Relaxed structures from a DFT study of an adlayer of SiH on Si-terminated PtSi(011) (axes b < a < c)

They can include metastable forms and reference structures, such as a clean host or a free molecule. Learned potentials proposed many of the starting structures, and made any amorphous part.

A slab (H16Pt48Si64), relaxed in rev-vdW-DF2 with the first 48 atoms held:
128
Lattice="13.2958 0 0 -5.9615 11.8844 0 0 0 25" pbc="T T F"
Si 6.135 1.099 6
Si 12.101 1.52 6
Si 1.321 4.07 6
Si 7.286 4.491 6
Si -3.494 7.041 6
Si 2.472 7.462 6
Si 4.988 10.012 6
Si -2.342 10.433 6
Pt 3.877 0.831 6.859
Pt 8.06 2.352 6.859
Pt -0.938 3.802 6.859
Pt 3.245 5.323 6.859
Pt 7.544 6.773 6.859
Pt -1.569 8.294 6.859
Pt 2.729 9.744 6.859
Pt 6.912 11.265 6.859
Pt 10.164 0.376 7.21
Pt 1.167 1.826 7.21
Pt 5.35 3.347 7.21
Pt 9.648 4.797 7.21
Pt 0.535 6.318 7.21
Pt 4.834 7.768 7.21
Pt -4.279 9.289 7.21
Pt 0.019 10.739 7.21
Si 7.906 0.108 8.069
Si 10.422 2.658 8.069
Si 3.091 3.079 8.069
Si 5.607 5.629 8.069
Si -1.723 6.051 8.069
Si 0.793 8.601 8.069
Si 6.758 9.022 8.069
Si -4.021 11.572 8.069
Si 4.608 0.151 9.099
Si 7.124 2.701 9.099
Si -0.206 3.122 9.099
Si 2.31 5.672 9.099
Si 8.275 6.093 9.099
Si -2.505 8.643 9.099
Si 3.461 9.065 9.099
Si 5.977 11.615 9.099
Pt 0.567 0.984 9.958
Pt 4.866 2.433 9.958
Pt 9.049 3.955 9.958
Pt 0.051 5.405 9.958
Pt 4.234 6.926 9.958
Pt 8.533 8.376 9.958
Pt -0.58 9.897 9.958
Pt 3.719 11.347 9.958
Pt 2.117 3.456 10.239
Pt 6.335 4.925 10.248
Pt 5.785 9.398 10.239
Pt -3.294 10.868 10.248
Pt 6.951 0.415 10.346
Pt 11.178 1.964 10.253
Pt -2.678 6.357 10.346
Pt 1.55 7.907 10.253
Si 2.86 1.299 11.033
Si 6.527 7.242 11.033
Si 8.907 1.671 11.096
Si 4.092 4.628 11.146
Si -0.722 7.613 11.095
Si 7.759 10.57 11.146
Si -1.917 4.228 11.197
Si 1.75 10.17 11.197
Si -0.427 1.2 12.248
Si 5.562 1.612 12.22
Si 3.24 7.143 12.248
Si 9.229 7.554 12.219
Si 8.124 4.179 12.28
Si 0.699 4.587 12.288
Si -1.505 10.121 12.28
Si 4.366 10.53 12.288
Pt 10.484 0.984 12.9
Pt 1.593 2.408 12.941
Pt 0.855 6.926 12.9
Pt 5.26 8.35 12.941
Pt 5.712 3.92 12.988
Pt -3.916 9.862 12.988
Pt 3.632 0.392 13.066
Pt 7.299 6.334 13.066
Pt 7.813 1.986 13.302
Pt -1.816 7.928 13.301
Pt -1.167 3.314 13.423
Pt 3.006 4.963 13.4
Pt 2.5 9.257 13.423
Pt 6.673 10.905 13.4
Pt 9.992 5.422 13.493
Pt 0.363 11.364 13.494
Si 1.443 0.114 14.139
Si 3.784 2.78 14.07
Si 5.11 6.057 14.139
Si 7.451 8.722 14.07
Si -0.944 5.683 14.171
Si 2.723 11.626 14.171
Si 9.862 3.092 14.296
Si 0.233 9.034 14.297
Si -0.569 2.194 15.603
Si 7.032 2.384 15.625
Si 2.337 5.841 15.59
Si 3.096 8.136 15.603
Si -2.597 8.326 15.625
Si 6.004 11.784 15.59
Si 5.683 0.432 15.695
Si 9.349 6.375 15.695
H 6.348 3.669 16.008
H -3.28 9.612 16.006
Si 9.709 0.071 16.234
Si 1.517 1.189 16.225
Si 3.801 1.797 16.174
Si 0.081 6.013 16.234
Si 5.183 7.133 16.225
Si 7.467 7.739 16.174
Si 9.224 2.364 16.446
Si -0.405 8.305 16.446
H 3.025 5.095 16.707
H 6.693 11.038 16.707
H -1.138 2.932 16.792
H 9.713 5.455 16.829
H 2.525 8.872 16.792
H 0.084 11.396 16.83
H 4.207 2.702 17.307
H 7.874 8.645 17.307
H -0.4 5.221 17.415
H 3.265 11.165 17.416
H 1.253 0.372 17.46
H 4.92 6.317 17.46
H 9.621 3.052 17.719
H -0.004 8.991 17.719

A slab (H16Pt48Si64), relaxed in rev-vdW-DF2 with the first 48 atoms held:
128
Lattice="13.2958 0 0 -5.9615 11.8844 0 0 0 25" pbc="T T F"
Si 6.135 1.099 6
Si 12.101 1.52 6
Si 1.321 4.07 6
Si 7.286 4.491 6
Si -3.494 7.041 6
Si 2.472 7.462 6
Si 4.988 10.012 6
Si -2.342 10.433 6
Pt 3.877 0.831 6.859
Pt 8.06 2.352 6.859
Pt -0.938 3.802 6.859
Pt 3.245 5.323 6.859
Pt 7.544 6.773 6.859
Pt -1.569 8.294 6.859
Pt 2.729 9.744 6.859
Pt 6.912 11.265 6.859
Pt 10.164 0.376 7.21
Pt 1.167 1.826 7.21
Pt 5.35 3.347 7.21
Pt 9.648 4.797 7.21
Pt 0.535 6.318 7.21
Pt 4.834 7.768 7.21
Pt -4.279 9.289 7.21
Pt 0.019 10.739 7.21
Si 7.906 0.108 8.069
Si 10.422 2.658 8.069
Si 3.091 3.079 8.069
Si 5.607 5.629 8.069
Si -1.723 6.051 8.069
Si 0.793 8.601 8.069
Si 6.758 9.022 8.069
Si -4.021 11.572 8.069
Si 4.608 0.151 9.099
Si 7.124 2.701 9.099
Si -0.206 3.122 9.099
Si 2.31 5.672 9.099
Si 8.275 6.093 9.099
Si -2.505 8.643 9.099
Si 3.461 9.065 9.099
Si 5.977 11.615 9.099
Pt 0.567 0.984 9.958
Pt 4.866 2.433 9.958
Pt 9.049 3.955 9.958
Pt 0.051 5.405 9.958
Pt 4.234 6.926 9.958
Pt 8.533 8.376 9.958
Pt -0.58 9.897 9.958
Pt 3.719 11.347 9.958
Pt 11.186 1.96 10.23
Pt 6.325 4.933 10.236
Pt 1.548 7.903 10.241
Pt -3.284 10.868 10.225
Pt 6.953 0.421 10.328
Pt 2.102 3.43 10.332
Pt -2.682 6.369 10.327
Pt 5.795 9.394 10.251
Si 2.861 1.291 11.026
Si 6.535 7.238 11.046
Si 8.91 1.669 11.081
Si -1.924 4.235 11.144
Si -0.714 7.603 11.104
Si 4.083 4.631 11.185
Si 1.763 10.171 11.165
Si 7.754 10.596 11.166
Si 5.579 1.645 12.201
Si 9.256 7.542 12.222
Si 4.473 10.51 12.235
Si -0.387 1.285 12.289
Si 8.122 4.21 12.283
Si 0.723 4.588 12.295
Si 3.298 7.113 12.262
Si -1.445 10.127 12.279
Pt 10.501 0.963 12.862
Pt 0.894 6.912 12.897
Pt -3.892 9.864 12.911
Pt 3.67 0.386 13.022
Pt 5.757 3.949 12.973
Pt 5.309 8.361 12.976
Pt 7.315 6.358 13.089
Pt 7.837 1.938 13.228
Pt 1.594 2.516 13.276
Pt -1.786 7.95 13.31
Pt -1.29 3.385 13.369
Pt 2.562 9.232 13.35
Pt 0.473 11.375 13.355
Pt 3.092 5.021 13.509
Pt 6.746 10.997 13.503
Pt 9.971 5.48 13.578
Si 3.92 2.746 14.063
Si 7.502 8.756 14.064
Si 2.858 11.52 14.09
Si 1.547 0.069 14.183
Si 9.739 3.141 14.234
Si -0.938 5.725 14.186
Si 5.183 6.054 14.234
Si 0.287 9.077 14.245
Si 6.541 0.733 15.506
Si -1 2.383 15.647
Si 2.42 6.017 15.638
Si 3.202 8.267 15.575
Si -2.526 8.394 15.634
Si 11.992 0.033 15.655
Si 1.288 2.608 15.735
Si 9.419 6.449 15.776
Si 8.539 2.133 16.023
H -3.219 9.691 15.959
Si 4.462 1.704 16.074
Si 9.703 0.083 16.21
Si 0.147 6.119 16.23
Si 7.549 7.838 16.195
Si 2.378 0.607 16.323
Si 5.265 7.245 16.259
H 1.864 3.788 16.445
Si -0.33 8.419 16.418
H 0.914 11.56 16.533
H 2.647 9.071 16.723
H 11.58 3.052 16.793
H 3.126 5.383 16.809
H 9.774 5.54 16.924
H 6.758 11.379 16.868
H 4.602 2.655 17.235
H 8.27 3.073 17.167
H 7.942 8.796 17.29
H -0.297 5.353 17.445
H 3.255 11.194 17.398
H 4.994 6.521 17.55
H -3.905 11.77 17.597
H 0.108 9.123 17.671

A slab (H16Pt48Si64), relaxed in rev-vdW-DF2 with the first 48 atoms held:
128
Lattice="13.2958 0 0 -5.9615 11.8844 0 0 0 25" pbc="T T F"
Si 6.135 1.099 6
Si 12.101 1.52 6
Si 1.321 4.07 6
Si 7.286 4.491 6
Si -3.494 7.041 6
Si 2.472 7.462 6
Si 4.988 10.012 6
Si -2.342 10.433 6
Pt 3.877 0.831 6.859
Pt 8.06 2.352 6.859
Pt -0.938 3.802 6.859
Pt 3.245 5.323 6.859
Pt 7.544 6.773 6.859
Pt -1.569 8.294 6.859
Pt 2.729 9.744 6.859
Pt 6.912 11.265 6.859
Pt 10.164 0.376 7.21
Pt 1.167 1.826 7.21
Pt 5.35 3.347 7.21
Pt 9.648 4.797 7.21
Pt 0.535 6.318 7.21
Pt 4.834 7.768 7.21
Pt -4.279 9.289 7.21
Pt 0.019 10.739 7.21
Si 7.906 0.108 8.069
Si 10.422 2.658 8.069
Si 3.091 3.079 8.069
Si 5.607 5.629 8.069
Si -1.723 6.051 8.069
Si 0.793 8.601 8.069
Si 6.758 9.022 8.069
Si -4.021 11.572 8.069
Si 4.608 0.151 9.099
Si 7.124 2.701 9.099
Si -0.206 3.122 9.099
Si 2.31 5.672 9.099
Si 8.275 6.093 9.099
Si -2.505 8.643 9.099
Si 3.461 9.065 9.099
Si 5.977 11.615 9.099
Pt 0.567 0.984 9.958
Pt 4.866 2.433 9.958
Pt 9.049 3.955 9.958
Pt 0.051 5.405 9.958
Pt 4.234 6.926 9.958
Pt 8.533 8.376 9.958
Pt -0.58 9.897 9.958
Pt 3.719 11.347 9.958
Pt 11.201 1.959 10.238
Pt 2.119 3.446 10.238
Pt 1.572 7.901 10.238
Pt 5.786 9.388 10.238
Pt 6.942 0.421 10.341
Pt 6.314 4.921 10.346
Pt -2.686 6.363 10.341
Pt -3.315 10.863 10.347
Si 8.94 1.655 10.995
Si -0.689 7.597 10.995
Si 2.854 1.299 11.075
Si 6.521 7.242 11.074
Si -1.923 4.234 11.181
Si 4.067 4.637 11.171
Si 1.744 10.176 11.181
Si 7.734 10.58 11.171
Si 5.507 1.719 12.224
Si 8.103 4.239 12.248
Si 9.174 7.661 12.225
Si -1.526 10.182 12.248
Si -0.417 1.224 12.252
Si 0.685 4.598 12.277
Si 3.25 7.167 12.252
Si 4.353 10.541 12.277
Pt 10.494 1.002 12.893
Pt 1.575 2.432 12.949
Pt 0.865 6.945 12.893
Pt 5.242 8.375 12.949
Pt 3.634 0.456 13.149
Pt 7.836 1.931 13.054
Pt 7.3 6.397 13.147
Pt -1.793 7.873 13.054
Pt 5.827 3.911 13.34
Pt -3.801 9.854 13.341
Pt -1.188 3.353 13.425
Pt 2.965 5.003 13.395
Pt 9.987 5.499 13.355
Pt 2.479 9.295 13.425
Pt 6.633 10.945 13.396
Pt 0.359 11.44 13.353
Si 9.803 3.153 14.116
Si -0.984 5.703 14.128
Si 0.174 9.095 14.116
Si 2.684 11.645 14.128
Si 1.399 0.146 14.187
Si 3.703 2.861 14.179
Si 5.067 6.088 14.187
Si 7.371 8.801 14.178
Si 5.676 0.63 15.521
Si 6.584 2.86 15.484
Si 9.345 6.574 15.522
Si -3.043 8.804 15.485
Si 11.791 0.033 15.563
Si -0.652 2.28 15.628
Si 2.163 5.976 15.563
Si 3.014 8.223 15.629
Si 9.511 0.316 16.202
Si 3.688 1.768 16.233
Si 8.862 2.604 16.17
Si -0.117 6.259 16.202
Si 7.354 7.709 16.233
Si -0.766 8.547 16.171
Si 1.393 1.221 16.262
Si 5.059 7.164 16.262
H 5.985 3.754 16.544
H -3.644 9.699 16.544
H 9.951 5.775 16.648
H 0.319 11.713 16.647
H 2.754 5.167 16.696
H 6.421 11.109 16.697
H -1.24 3.02 16.805
H 2.426 8.963 16.807
H 4.107 2.568 17.437
H 9.267 3.405 17.376
H -0.58 5.506 17.417
H 7.774 8.512 17.436
H -0.36 9.347 17.377
H 3.086 11.447 17.416
H 1.081 0.379 17.469
H 4.748 6.322 17.469

A slab (H16Pt48Si64), relaxed in rev-vdW-DF2 with the first 48 atoms held:
128
Lattice="13.2958 0 0 -5.9615 11.8844 0 0 0 25" pbc="T T F"
Si 6.135 1.099 6
Si 12.101 1.52 6
Si 1.321 4.07 6
Si 7.286 4.491 6
Si -3.494 7.041 6
Si 2.472 7.462 6
Si 4.988 10.012 6
Si -2.342 10.433 6
Pt 3.877 0.831 6.859
Pt 8.06 2.352 6.859
Pt -0.938 3.802 6.859
Pt 3.245 5.323 6.859
Pt 7.544 6.773 6.859
Pt -1.569 8.294 6.859
Pt 2.729 9.744 6.859
Pt 6.912 11.265 6.859
Pt 10.164 0.376 7.21
Pt 1.167 1.826 7.21
Pt 5.35 3.347 7.21
Pt 9.648 4.797 7.21
Pt 0.535 6.318 7.21
Pt 4.834 7.768 7.21
Pt -4.279 9.289 7.21
Pt 0.019 10.739 7.21
Si 7.906 0.108 8.069
Si 10.422 2.658 8.069
Si 3.091 3.079 8.069
Si 5.607 5.629 8.069
Si -1.723 6.051 8.069
Si 0.793 8.601 8.069
Si 6.758 9.022 8.069
Si -4.021 11.572 8.069
Si 4.608 0.151 9.099
Si 7.124 2.701 9.099
Si -0.206 3.122 9.099
Si 2.31 5.672 9.099
Si 8.275 6.093 9.099
Si -2.505 8.643 9.099
Si 3.461 9.065 9.099
Si 5.977 11.615 9.099
Pt 0.567 0.984 9.958
Pt 4.866 2.433 9.958
Pt 9.049 3.955 9.958
Pt 0.051 5.405 9.958
Pt 4.234 6.926 9.958
Pt 8.533 8.376 9.958
Pt -0.58 9.897 9.958
Pt 3.719 11.347 9.958
Pt 11.173 1.955 10.221
Pt 6.337 4.923 10.231
Pt 1.555 7.904 10.225
Pt -3.291 10.873 10.221
Pt 6.949 0.422 10.341
Pt 2.124 3.43 10.326
Pt -2.685 6.375 10.318
Pt 5.772 9.37 10.325
Si 2.873 1.289 11.044
Si 6.525 7.23 11.028
Si 8.915 1.66 11.109
Si -1.916 4.239 11.088
Si -0.721 7.615 11.106
Si 1.763 10.173 11.15
Si 4.085 4.647 11.211
Si 7.753 10.576 11.166
Si -0.345 1.173 12.247
Si 5.593 1.609 12.233
Si 0.858 4.573 12.232
Si 9.26 7.55 12.188
Si 8.165 4.183 12.276
Si 3.306 7.207 12.307
Si -1.464 10.153 12.29
Si 4.425 10.533 12.287
Pt 10.552 0.973 12.878
Pt 5.728 3.913 12.939
Pt 0.903 6.91 12.856
Pt -3.841 9.85 12.902
Pt 7.328 6.325 13.029
Pt 3.638 0.415 13.065
Pt 1.548 2.446 13.236
Pt -1.139 3.337 13.19
Pt 7.88 2.026 13.338
Pt 10.094 5.433 13.322
Pt -1.775 7.88 13.298
Pt 5.282 8.463 13.279
Pt 2.433 9.33 13.378
Pt 6.811 10.968 13.509
Pt 0.403 11.445 13.541
Pt 3.101 5.06 13.591
Si -0.808 5.589 14.046
Si 7.609 8.684 14.042
Si 3.838 2.771 14.119
Si 9.951 3.134 14.219
Si 5.234 6.011 14.233
Si 0.17 9.108 14.215
Si 2.804 11.678 14.189
Si -4.359 11.825 14.288
Si 0.11 2.263 15.358
Si -3.091 6.683 15.446
Si 12.192 0.195 15.604
Si 7.229 2.49 15.685
Si 2.367 6.016 15.711
Si 2.689 8.364 15.677
Si 4.977 8.606 15.733
Si 5.974 0.488 15.772
H 6.466 3.751 15.995
Si -1.073 8.098 15.954
Si 8.162 7.68 16.066
Si 9.912 0.268 16.201
Si 4.054 1.756 16.218
Si 0.058 6.031 16.189
H -0.081 3.403 16.319
Si 1.876 0.934 16.375
Si 9.428 2.557 16.423
Si 6.07 6.617 16.354
H 5.545 9.812 16.413
H -2.705 5.653 16.481
H 1.985 9.065 16.81
H 6.893 11.434 16.799
H 3.066 5.486 16.944
H 0.43 11.458 16.893
H -1.43 9.051 17.06
H 8.349 8.646 17.208
H 4.373 2.696 17.352
H -0.448 5.312 17.405
H 3.597 11.386 17.445
H 9.966 3.265 17.634
H 5.755 5.927 17.647
H 1.571 0.258 17.68

A slab (H18Pt48Si66), relaxed in rev-vdW-DF2 with the first 48 atoms held:
132
Lattice="13.2958 0 0 -5.9615 11.8844 0 0 0 25" pbc="T T F"
Si 6.135 1.099 6
Si 12.101 1.52 6
Si 1.321 4.07 6
Si 7.286 4.491 6
Si -3.494 7.041 6
Si 2.472 7.462 6
Si 4.988 10.012 6
Si -2.342 10.433 6
Pt 3.877 0.831 6.859
Pt 8.06 2.352 6.859
Pt -0.938 3.802 6.859
Pt 3.245 5.323 6.859
Pt 7.544 6.773 6.859
Pt -1.569 8.294 6.859
Pt 2.729 9.744 6.859
Pt 6.912 11.265 6.859
Pt 10.164 0.376 7.21
Pt 1.167 1.826 7.21
Pt 5.35 3.347 7.21
Pt 9.648 4.797 7.21
Pt 0.535 6.318 7.21
Pt 4.834 7.768 7.21
Pt -4.279 9.289 7.21
Pt 0.019 10.739 7.21
Si 7.906 0.108 8.069
Si 10.422 2.658 8.069
Si 3.091 3.079 8.069
Si 5.607 5.629 8.069
Si -1.723 6.051 8.069
Si 0.793 8.601 8.069
Si 6.758 9.022 8.069
Si -4.021 11.572 8.069
Si 4.608 0.151 9.099
Si 7.124 2.701 9.099
Si -0.206 3.122 9.099
Si 2.31 5.672 9.099
Si 8.275 6.093 9.099
Si -2.505 8.643 9.099
Si 3.461 9.065 9.099
Si 5.977 11.615 9.099
Pt 0.567 0.984 9.958
Pt 4.866 2.433 9.958
Pt 9.049 3.955 9.958
Pt 0.051 5.405 9.958
Pt 4.234 6.926 9.958
Pt 8.533 8.376 9.958
Pt -0.58 9.897 9.958
Pt 3.719 11.347 9.958
Pt 11.186 1.956 10.219
Pt 6.321 4.921 10.247
Pt 1.557 7.899 10.219
Pt -3.307 10.863 10.247
Pt 6.94 0.42 10.337
Pt 2.119 3.435 10.345
Pt -2.689 6.362 10.337
Pt 5.786 9.378 10.345
Si 2.863 1.289 11.035
Si 6.53 7.231 11.035
Si 8.921 1.664 11.07
Si -1.893 4.232 11.106
Si -0.708 7.606 11.07
Si 1.774 10.174 11.106
Si 4.083 4.639 11.224
Si 7.75 10.581 11.224
Si 5.562 1.612 12.206
Si 8.142 4.207 12.248
Si 9.229 7.554 12.206
Si -1.487 10.149 12.248
Si -0.343 1.238 12.306
Si 0.803 4.585 12.268
Si 3.325 7.18 12.306
Si 4.47 10.527 12.268
Pt 10.54 0.976 12.848
Pt 0.911 6.919 12.848
Pt 3.63 0.38 13.049
Pt 5.734 3.89 12.979
Pt 7.298 6.322 13.049
Pt -3.895 9.833 12.979
Pt 7.869 2.024 13.269
Pt 1.625 2.517 13.306
Pt -1.192 3.385 13.287
Pt -1.76 7.966 13.269
Pt 5.292 8.459 13.306
Pt 2.475 9.327 13.287
Pt 10.062 5.473 13.368
Pt 0.433 11.415 13.368
Pt 3.128 5.048 13.584
Pt 6.795 10.991 13.584
Si -0.866 5.717 14.11
Si 2.801 11.66 14.11
Si 3.898 2.7 14.156
Si 9.877 3.156 14.218
Si 7.565 8.642 14.156
Si 0.248 9.098 14.218
Si 1.541 0.058 14.255
Si 5.208 6 14.255
Si 6.121 0.373 15.627
Si -0.926 2.524 15.587
Si 7.117 2.496 15.592
Si 9.788 6.315 15.627
Si -2.512 8.438 15.592
Si 2.741 8.466 15.587
Si 12.033 0.176 15.661
Si 2.405 6.119 15.661
Si 1.337 2.683 15.767
Si 5.005 8.625 15.767
H 6.284 3.68 16.007
H -3.344 9.622 16.007
Si 9.746 0.201 16.204
Si 4.189 1.48 16.192
Si 0.117 6.143 16.204
Si 7.856 7.423 16.192
Si 9.265 2.513 16.402
Si -0.364 8.455 16.402
Si 2.083 0.583 16.451
H 2.003 3.794 16.518
Si 5.75 6.526 16.451
H 5.67 9.736 16.518
H -1.569 3.269 16.723
H 10.374 5.469 16.723
H 2.098 9.211 16.723
H 0.745 11.412 16.723
H 3.129 5.663 16.907
H 6.796 11.606 16.907
H 4.477 2.362 17.383
H -0.323 5.38 17.421
H 8.145 8.304 17.383
H 3.344 11.322 17.421
H 9.647 3.191 17.683
H 5.377 5.876 17.744
H 0.018 9.133 17.683
H -4.252 11.818 17.743

A slab (H18Pt48Si66), relaxed in rev-vdW-DF2 with the first 48 atoms held:
132
Lattice="13.2958 0 0 -5.9615 11.8844 0 0 0 25" pbc="T T F"
Si 6.135 1.099 6
Si 12.101 1.52 6
Si 1.321 4.07 6
Si 7.286 4.491 6
Si -3.494 7.041 6
Si 2.472 7.462 6
Si 4.988 10.012 6
Si -2.342 10.433 6
Pt 3.877 0.831 6.859
Pt 8.06 2.352 6.859
Pt -0.938 3.802 6.859
Pt 3.245 5.323 6.859
Pt 7.544 6.773 6.859
Pt -1.569 8.294 6.859
Pt 2.729 9.744 6.859
Pt 6.912 11.265 6.859
Pt 10.164 0.376 7.21
Pt 1.167 1.826 7.21
Pt 5.35 3.347 7.21
Pt 9.648 4.797 7.21
Pt 0.535 6.318 7.21
Pt 4.834 7.768 7.21
Pt -4.279 9.289 7.21
Pt 0.019 10.739 7.21
Si 7.906 0.108 8.069
Si 10.422 2.658 8.069
Si 3.091 3.079 8.069
Si 5.607 5.629 8.069
Si -1.723 6.051 8.069
Si 0.793 8.601 8.069
Si 6.758 9.022 8.069
Si -4.021 11.572 8.069
Si 4.608 0.151 9.099
Si 7.124 2.701 9.099
Si -0.206 3.122 9.099
Si 2.31 5.672 9.099
Si 8.275 6.093 9.099
Si -2.505 8.643 9.099
Si 3.461 9.065 9.099
Si 5.977 11.615 9.099
Pt 0.567 0.984 9.958
Pt 4.866 2.433 9.958
Pt 9.049 3.955 9.958
Pt 0.051 5.405 9.958
Pt 4.234 6.926 9.958
Pt 8.533 8.376 9.958
Pt -0.58 9.897 9.958
Pt 3.719 11.347 9.958
Pt 11.204 1.948 10.2
Pt 1.575 7.89 10.2
Pt 6.935 0.432 10.332
Pt 2.123 3.434 10.347
Pt 6.306 4.917 10.333
Pt -2.693 6.374 10.333
Pt 5.791 9.376 10.346
Pt -3.322 10.859 10.332
Si 8.946 1.657 10.983
Si -0.683 7.599 10.984
Si 2.852 1.291 11.064
Si -1.904 4.237 11.082
Si 6.52 7.233 11.064
Si 1.763 10.178 11.082
Si 4.076 4.638 11.261
Si 7.744 10.58 11.26
Si 5.505 1.692 12.21
Si 8.121 4.242 12.233
Si 9.172 7.633 12.209
Si -1.508 10.184 12.233
Si -0.34 1.255 12.304
Si 0.791 4.596 12.257
Si 3.326 7.198 12.305
Si 4.459 10.539 12.258
Pt 10.548 0.997 12.832
Pt 0.92 6.939 12.832
Pt 3.616 0.428 13.107
Pt 7.864 1.931 13.055
Pt 7.283 6.37 13.106
Pt -1.765 7.874 13.057
Pt 1.575 2.54 13.341
Pt -1.217 3.423 13.272
Pt 5.836 3.885 13.278
Pt 10.031 5.511 13.295
Pt 5.241 8.482 13.34
Pt 2.449 9.365 13.273
Pt -3.793 9.827 13.275
Pt 0.402 11.454 13.295
Pt 3.089 5.069 13.579
Pt 6.755 11.011 13.577
Si 9.819 3.175 14.067
Si -0.895 5.73 14.072
Si 0.19 9.119 14.068
Si 2.771 11.673 14.071
Si 3.818 2.744 14.247
Si 7.486 8.684 14.244
Si 1.486 0.097 14.301
Si 5.154 6.039 14.303
Si 6.739 2.905 15.425
Si -2.886 8.845 15.424
Si 6.101 0.594 15.487
Si 9.769 6.536 15.487
Si 11.908 0.263 15.638
Si -1.02 2.599 15.592
Si 2.28 6.205 15.639
Si 2.648 8.541 15.592
Si 1.241 2.749 15.81
Si 4.909 8.692 15.81
Si 9.598 0.372 16.169
Si 4.102 1.457 16.245
Si 8.956 2.683 16.167
Si -0.03 6.313 16.17
Si 7.77 7.401 16.245
Si -0.67 8.625 16.169
H 6.013 3.754 16.447
H -3.616 9.699 16.441
Si 1.958 0.646 16.507
H 1.895 3.878 16.542
Si 5.627 6.59 16.508
H 5.562 9.822 16.54
H -2.751 5.845 16.574
H 0.915 11.788 16.575
H 11.567 3.339 16.691
H 1.939 9.28 16.691
H 2.966 5.737 16.903
H 6.632 11.678 16.902
H 9.369 3.486 17.367
H -0.46 5.568 17.401
H -0.258 9.427 17.369
H 3.207 11.51 17.399
H 4.418 2.282 17.468
H 8.086 8.227 17.466
H 1.559 0.005 17.796
H 5.228 5.95 17.797

A slab (H18Pt48Si66), relaxed in rev-vdW-DF2 with the first 48 atoms held:
132
Lattice="13.2958 0 0 -5.9615 11.8844 0 0 0 25" pbc="T T F"
Si 6.135 1.099 6
Si 12.101 1.52 6
Si 1.321 4.07 6
Si 7.286 4.491 6
Si -3.494 7.041 6
Si 2.472 7.462 6
Si 4.988 10.012 6
Si -2.342 10.433 6
Pt 3.877 0.831 6.859
Pt 8.06 2.352 6.859
Pt -0.938 3.802 6.859
Pt 3.245 5.323 6.859
Pt 7.544 6.773 6.859
Pt -1.569 8.294 6.859
Pt 2.729 9.744 6.859
Pt 6.912 11.265 6.859
Pt 10.164 0.376 7.21
Pt 1.167 1.826 7.21
Pt 5.35 3.347 7.21
Pt 9.648 4.797 7.21
Pt 0.535 6.318 7.21
Pt 4.834 7.768 7.21
Pt -4.279 9.289 7.21
Pt 0.019 10.739 7.21
Si 7.906 0.108 8.069
Si 10.422 2.658 8.069
Si 3.091 3.079 8.069
Si 5.607 5.629 8.069
Si -1.723 6.051 8.069
Si 0.793 8.601 8.069
Si 6.758 9.022 8.069
Si -4.021 11.572 8.069
Si 4.608 0.151 9.099
Si 7.124 2.701 9.099
Si -0.206 3.122 9.099
Si 2.31 5.672 9.099
Si 8.275 6.093 9.099
Si -2.505 8.643 9.099
Si 3.461 9.065 9.099
Si 5.977 11.615 9.099
Pt 0.567 0.984 9.958
Pt 4.866 2.433 9.958
Pt 9.049 3.955 9.958
Pt 0.051 5.405 9.958
Pt 4.234 6.926 9.958
Pt 8.533 8.376 9.958
Pt -0.58 9.897 9.958
Pt 3.719 11.347 9.958
Pt 11.208 1.952 10.205
Pt 1.554 7.895 10.213
Pt 6.939 0.425 10.334
Pt 2.119 3.436 10.343
Pt 6.308 4.914 10.323
Pt -2.691 6.371 10.341
Pt 5.79 9.374 10.347
Pt -3.308 10.864 10.253
Si 2.858 1.289 11.033
Si 8.951 1.653 10.979
Si -1.889 4.24 11.093
Si 6.525 7.231 11.062
Si -0.711 7.611 11.074
Si 1.759 10.171 11.093
Si 4.082 4.629 11.247
Si 7.742 10.59 11.23
Si 5.515 1.668 12.209
Si 8.147 4.217 12.24
Si 9.213 7.581 12.205
Si -1.514 10.173 12.245
Si -0.341 1.248 12.308
Si 0.803 4.606 12.265
Si 3.326 7.186 12.304
Si 4.463 10.516 12.261
Pt 10.555 0.975 12.828
Pt 0.905 6.94 12.849
Pt -3.918 9.861 12.986
Pt 3.607 0.418 13.071
Pt 7.874 1.904 13.055
Pt 7.304 6.328 13.08
Pt 1.585 2.533 13.328
Pt -1.193 3.412 13.279
Pt 5.859 3.853 13.288
Pt 10.07 5.509 13.324
Pt -1.774 7.989 13.267
Pt 5.282 8.465 13.321
Pt 2.449 9.335 13.279
Pt 0.397 11.424 13.335
Pt 3.143 5.043 13.556
Pt 6.749 11.013 13.605
Si 9.844 3.149 14.064
Si -0.868 5.742 14.104
Si 2.777 11.643 14.069
Si 3.832 2.711 14.233
Si 7.55 8.669 14.173
Si 0.22 9.131 14.218
Si 1.501 0.073 14.264
Si 5.197 6.025 14.297
Si 6.758 2.881 15.432
Si 6.115 0.573 15.516
Si -1 2.583 15.594
Si 2.401 6.127 15.643
Si 9.778 6.346 15.586
Si -2.534 8.478 15.588
Si 2.728 8.48 15.581
Si 11.917 0.253 15.651
Si 1.267 2.684 15.803
Si 4.984 8.691 15.779
H -3.359 9.664 16.007
Si 9.607 0.335 16.165
Si 4.113 1.439 16.244
Si 8.974 2.643 16.164
Si 0.112 6.177 16.2
Si 7.849 7.441 16.201
Si -0.384 8.49 16.4
Si 1.994 0.571 16.475
H 6.03 3.726 16.457
H 1.957 3.792 16.536
Si 5.717 6.604 16.49
H 5.606 9.825 16.53
H 0.917 11.765 16.611
H 11.6 3.327 16.697
H 10.412 5.511 16.661
H 2.067 9.214 16.715
H 3.115 5.667 16.894
H 6.648 11.676 16.914
H 9.385 3.407 17.39
H -0.328 5.41 17.415
H 8.173 8.31 17.393
H 3.217 11.478 17.399
H 4.397 2.283 17.461
H -0.006 9.199 17.666
H -4.369 11.763 17.736
H 5.344 6.004 17.807
